Relaxed structures: P63/mmc Mg(10-10) on Fm-3m NdTe(100)

6 cells of Mg(10-10) on 5 of NdTe(100), with [1-210] along [001]; the film is strained by +0.9% and +0.9% in the plane and −0.4% along its normal. The learned potential PET-MAD placed the film on the substrate, for up to three pairs of terminations. DFT then relaxed up to 6 Å on each side of the interface, with the rest of the substrate held and the rest of the film rigid, and the same atoms of each slab alone.

The interface (Mg60Nd20Te20), relaxed in r2SCAN+rVV10:
100
Lattice="4.4823 4.4823 0 -13.4468 8.9645 0 0 0 38.4" pbc="T T F"
Te -4.478 4.481 7.018
Te 0.004 4.481 7.018
Te -13.443 8.964 7.018
Te -8.961 8.964 7.018
Te -4.478 8.964 7.018
Nd -2.237 2.242 7.472
Nd -6.719 6.724 7.472
Nd -2.237 6.724 7.472
Nd -11.201 11.206 7.472
Nd -6.719 11.206 7.472
Nd -4.482 4.479 10.385
Nd 0 4.479 10.385
Nd -8.964 8.961 10.385
Nd -4.482 8.961 10.385
Nd -8.964 13.443 10.385
Te -2.24 2.238 10.566
Te -6.722 6.72 10.566
Te -2.24 6.72 10.566
Te -11.204 11.202 10.566
Te -6.722 11.202 10.566
Te 4.476 4.483 13.608
Te -4.484 8.956 13.612
Nd -2.248 2.24 13.661
Te -4.495 4.487 13.738
Te 0.004 4.472 13.746
Nd -6.746 6.734 13.692
Nd -2.244 6.718 13.663
Nd -11.194 11.188 13.69
Nd -6.727 11.202 13.662
Te -8.969 8.962 13.776
Te -2.238 2.235 16.79
Nd 4.477 4.475 16.781
Te -6.745 6.733 16.834
Te -2.252 6.719 16.794
Nd -4.49 8.961 16.79
Te -11.196 11.185 16.828
Te -6.728 11.202 16.767
Nd -4.491 4.476 17.119
Nd 0.004 4.477 17.147
Nd -8.97 8.961 17.455
Mg -8.263 6.049 19.744
Mg -6.067 8.245 19.743
Mg -11.912 9.699 19.738
Mg -9.72 11.892 19.735
Mg -2.265 4.49 19.798
Mg -0.026 6.731 19.801
Mg -1.46 1.441 20.337
Mg -6.751 11.213 20.334
Mg -3.075 7.537 20.354
Mg -5.235 5.218 20.547
Mg 0.704 3.757 20.556
Mg -8.99 8.97 20.694
Mg -7.098 7.079 22.445
Mg -4.889 9.351 22.442
Mg -10.883 10.862 22.444
Mg -8.613 13.074 22.438
Mg -3.367 3.349 22.453
Mg -1.17 5.63 22.452
Mg -0.406 2.62 23.272
Mg 1.842 4.865 23.273
Mg -4.131 6.357 23.273
Mg -10.117 7.845 23.303
Mg -1.896 8.596 23.273
Mg -7.867 10.097 23.304
Mg -2.269 4.489 25.16
Mg -8.246 5.983 25.16
Mg -0.028 6.73 25.16
Mg -6.005 8.224 25.16
Mg -11.981 9.718 25.16
Mg -9.74 11.959 25.16
Mg -1.522 1.501 26.063
Mg 0.719 3.742 26.063
Mg -5.258 5.236 26.063
Mg -3.016 7.477 26.063
Mg -8.993 8.971 26.063
Mg -6.752 11.212 26.063
Mg -3.388 3.369 27.918
Mg -1.147 5.61 27.918
Mg -7.123 7.104 27.918
Mg -4.882 9.345 27.918
Mg -10.858 10.839 27.918
Mg -8.617 13.08 27.918
Mg -0.401 2.62 28.745
Mg 1.84 4.861 28.745
Mg -4.136 6.355 28.745
Mg -10.113 7.849 28.745
Mg -1.895 8.596 28.745
Mg -7.872 10.09 28.745
Mg -2.266 4.484 30.686
Mg -8.242 5.978 30.686
Mg -0.025 6.725 30.686
Mg -6.001 8.219 30.686
Mg -11.977 9.713 30.686
Mg -9.736 11.954 30.686
Mg -1.518 1.496 31.413
Mg 0.723 3.737 31.413
Mg -5.253 5.231 31.413
Mg -3.012 7.472 31.413
Mg -8.988 8.966 31.413
Mg -6.747 11.207 31.413

The strained slab of P63/mmc Mg(10-10) alone (Mg60), relaxed in r2SCAN+rVV10:
60
Lattice="4.4823 4.4823 0 -13.4468 8.9645 0 0 0 25.6" pbc="T T F"
Mg -2.274 4.486 7.002
Mg -8.251 5.98 7.003
Mg -0.033 6.727 7.002
Mg -6.009 8.222 7.003
Mg -11.986 9.715 7.003
Mg -9.744 11.957 7.003
Mg -1.529 1.499 7.721
Mg 0.713 3.739 7.72
Mg -5.263 5.233 7.72
Mg -3.022 7.474 7.721
Mg -8.999 8.968 7.728
Mg -6.757 11.21 7.721
Mg -3.4 3.371 9.669
Mg -1.161 5.614 9.669
Mg -7.135 7.106 9.67
Mg -4.896 9.348 9.67
Mg -10.874 10.844 9.671
Mg -8.63 13.083 9.67
Mg -0.414 2.627 10.487
Mg 1.827 4.868 10.487
Mg -4.148 6.362 10.487
Mg -10.124 7.857 10.486
Mg -1.907 8.603 10.487
Mg -7.884 10.097 10.487
Mg -2.285 4.493 12.345
Mg -8.261 5.987 12.345
Mg -0.044 6.735 12.345
Mg -6.02 8.229 12.345
Mg -11.997 9.723 12.345
Mg -9.755 11.964 12.345
Mg -1.538 1.505 13.248
Mg 0.703 3.746 13.248
Mg -5.273 5.24 13.248
Mg -3.032 7.481 13.248
Mg -9.008 8.976 13.248
Mg -6.767 11.217 13.248
Mg -3.403 3.373 15.103
Mg -1.162 5.614 15.103
Mg -7.138 7.108 15.103
Mg -4.897 9.35 15.103
Mg -10.874 10.844 15.103
Mg -8.633 13.085 15.103
Mg -0.417 2.624 15.93
Mg 1.824 4.865 15.93
Mg -4.152 6.359 15.93
Mg -10.128 7.853 15.93
Mg -1.911 8.6 15.93
Mg -7.887 10.094 15.93
Mg -2.282 4.488 17.871
Mg -8.258 5.982 17.871
Mg -0.04 6.73 17.871
Mg -6.017 8.224 17.871
Mg -11.993 9.718 17.871
Mg -9.752 11.959 17.871
Mg -1.533 1.5 18.598
Mg 0.708 3.741 18.598
Mg -5.269 5.236 18.598
Mg -3.027 7.477 18.598
Mg -9.004 8.971 18.598
Mg -6.763 11.212 18.598
